Relaxed crystal structures

Na2CuP4O12 (C2/c), relaxed in r2SCAN:
{"group": "C2/c", "cell": {"a": 9.408, "b": 13.349, "c": 7.766, "beta": 95.41}, "sites": [["Na", "8f", 0.1743, 0.1425, 0.1956], ["Cu", "4e", 0, 0.6377, 0.25], ["P", "8f", 0.1041, 0.1556, 0.6232], ["P", "8f", 0.1385, 0.4264, 0.1764], ["O", "4e", 0, 0.379, 0.25], ["O", "4e", 0, 0.8959, 0.25], ["O", "8f", 0.0495, 0.138, 0.4412], ["O", "8f", 0.1226, 0.462, 0.6597], ["O", "8f", 0.1351, 0.2612, 0.6841], ["O", "8f", 0.1736, 0.3674, 0.0252], ["O", "8f", 0.2443, 0.0898, 0.6617]]}

NaMnPO4 (Pnma), relaxed in r2SCAN:
{"group": "Pnma", "cell": {"a": 10.498, "b": 6.331, "c": 4.978}, "sites": [["Na", "4a", 0, 0, 0], ["Mn", "4c", 0.2843, 0.25, 0.9914], ["P", "4c", 0.1064, 0.25, 0.4385], ["O", "4c", 0.1127, 0.25, 0.7456], ["O", "4c", 0.4672, 0.25, 0.1616], ["O", "8d", 0.1751, 0.0568, 0.3106]]}

NaMnP (P4/nmm), relaxed in HSE06:
{"group": "P4/nmm", "origin": 2, "cell": {"a": 4.138, "c": 6.866}, "sites": [["Mn", "2a", 0.75, 0.25, 0], ["P", "2c", 0.25, 0.25, 0.2078], ["Na", "2c", 0.25, 0.25, 0.6372]]}

KNaMn2P2 (P4/nmm), relaxed in r2SCAN:
{"group": "P4/nmm", "origin": 2, "cell": {"a": 4.135, "c": 14.58}, "sites": [["Na", "2c", 0.25, 0.25, 0.9349], ["Mn", "4f", 0.75, 0.25, 0.2315], ["P", "2c", 0.25, 0.25, 0.138], ["P", "2c", 0.25, 0.25, 0.6749], ["K", "2c", 0.25, 0.25, 0.4206]]}

Na4Mn4P3N (P4mm), relaxed in r2SCAN:
{"group": "P4mm", "cell": {"a": 5.589, "c": 6.792}, "sites": [["Mn", "4d", 0.2393, 0.2393, 0], ["N", "1a", 0, 0, 0.1159], ["P", "1b", 0.5, 0.5, 0.2099], ["P", "2c", 0.5, 0, 0.7873], ["Na", "2c", 0.5, 0, 0.3536], ["Na", "1a", 0, 0, 0.6326], ["Na", "1b", 0.5, 0.5, 0.6452]]}

Na5Mn5P4N (P4/n), relaxed in r2SCAN:
{"group": "P4/n", "origin": 2, "cell": {"a": 8.906, "c": 6.828}, "sites": [["Mn", "2a", 0.25, 0.75, 0], ["Mn", "8g", 0.4409, 0.3443, -0.0009], ["N", "2c", 0.25, 0.25, 0.1033], ["P", "8g", 0.6428, 0.4466, 0.2097], ["Na", "2c", 0.25, 0.25, 0.6369], ["Na", "8g", 0.6464, 0.4428, 0.6435]]}

Na4Mn4P3N (Pmmn), relaxed in r2SCAN:
{"group": "Pmmn", "origin": 2, "cell": {"a": 5.59, "b": 11.188, "c": 6.839}, "sites": [["Mn", "8g", 0.4886, 0.3701, -0.0054], ["N", "2a", 0.25, 0.25, 0.1027], ["P", "2b", 0.25, 0.75, 0.219], ["P", "4e", 0.25, 0.5089, 0.7895], ["Na", "2a", 0.25, 0.25, 0.6354], ["Na", "2b", 0.25, 0.75, 0.6489], ["Na", "4e", 0.25, 0.5013, 0.3552]]}

Na4Mn4P3N (Cmcm), relaxed in r2SCAN:
{"group": "Cmcm", "cell": {"a": 11.221, "b": 13.666, "c": 5.56}, "sites": [["Mn", "8e", 0.1137, 0, 0], ["Mn", "8e", 0.3703, 0, 0], ["N", "4c", 0, 0.0567, 0.25], ["P", "8g", 0.2456, 0.8931, 0.25], ["P", "4c", 0, 0.6029, 0.25], ["Na", "4c", 0, 0.8197, 0.25], ["Na", "8g", 0.2445, 0.1769, 0.25], ["Na", "4c", 0, 0.324, 0.25]]}

Na5Mn5P4N (C2/m), relaxed in r2SCAN:
{"group": "C2/m", "cell": {"a": 28.142, "b": 5.615, "c": 6.831, "beta": 90.07}, "sites": [["Mn", "4g", 0, 0.2522, 0], ["Mn", "8j", 0.1032, 0.2388, 0.9929], ["Mn", "8j", 0.1984, 0.2384, 0.9943], ["N", "4i", 0.1507, 0, 0.1025], ["P", "4i", 0.0492, 0, 0.7893], ["P", "4i", 0.2536, 0, 0.7897], ["P", "4i", 0.3493, 0, 0.22], ["P", "4i", 0.4465, 0, 0.7967], ["Na", "4i", 0.1512, 0, 0.6337], ["Na", "4i", 0.0497, 0, 0.3549], ["Na", "4i", 0.2506, 0, 0.3551], ["Na", "4i", 0.35, 0, 0.65], ["Na", "4i", 0.4503, 0, 0.36]]}

Na4Mn4P3N (C2/m), relaxed in r2SCAN:
{"group": "C2/m", "cell": {"a": 14.902, "b": 5.585, "c": 11.165, "beta": 111.73}, "sites": [["Mn", "8j", 0.2455, 0.2391, 0.3676], ["Mn", "8j", 0.2452, 0.2391, 0.128], ["N", "4i", 0.2983, 0, 0.2748], ["P", "4i", 0.3602, 0, 0.8031], ["P", "4i", 0.1448, 0, 0.4592], ["P", "4i", 0.147, 0, 0.9375], ["Na", "4i", 0.0657, 0, 0.1581], ["Na", "4i", 0.0734, 0, 0.663], ["Na", "4i", 0.4191, 0, 0.5803], ["Na", "4i", 0.4258, 0, 0.0897]]}

Na5Mn5P4N (Pmmn), relaxed in r2SCAN:
{"group": "Pmmn", "origin": 2, "cell": {"a": 19.861, "b": 3.974, "c": 6.781}, "sites": [["Mn", "2b", 0.25, 0.75, 1.0065], ["Mn", "4f", 0.3426, 0.25, 0.9942], ["Mn", "4f", 0.5512, 0.25, 0.0084], ["N", "2a", 0.25, 0.25, 0.1181], ["P", "4f", 0.4463, 0.25, 0.2022], ["P", "4f", 0.651, 0.25, 0.2172], ["Na", "2a", 0.25, 0.25, 0.6295], ["Na", "4f", 0.4511, 0.25, 0.6398], ["Na", "4f", 0.6487, 0.25, 0.6491]]}

Na5Mn5P4N (P-1), relaxed in r2SCAN:
{"group": "P-1", "cell": {"a": 8.894, "b": 8.905, "c": 7.936, "alpha": 77.11, "beta": 63.41, "gamma": 89.95}, "sites": [["Mn", "2i", 0.2502, 0.7505, -0.0021], ["Mn", "2i", 0.4438, 0.3449, -0.0046], ["Mn", "2i", 0.1577, 0.4419, -0.004], ["Mn", "2i", 0.0604, 0.1567, -0.0038], ["Mn", "2i", 0.347, 0.0599, -0.0066], ["N", "2i", 0.2123, 0.2303, 0.0961], ["P", "2i", 0.5581, 0.4035, 0.2088], ["P", "2i", 0.9718, 0.6007, 0.2093], ["P", "2i", 0.7755, 0.0127, 0.2115], ["P", "2i", 0.3589, 0.8175, 0.2096], ["Na", "2i", 0.3944, 0.3223, 0.6364], ["Na", "2i", 0.7905, 0.5148, 0.6439], ["Na", "2i", 0.1972, 0.7188, 0.6434], ["Na", "2i", 0.9915, 0.1251, 0.652], ["Na", "2i", 0.5884, 0.9233, 0.644]]}
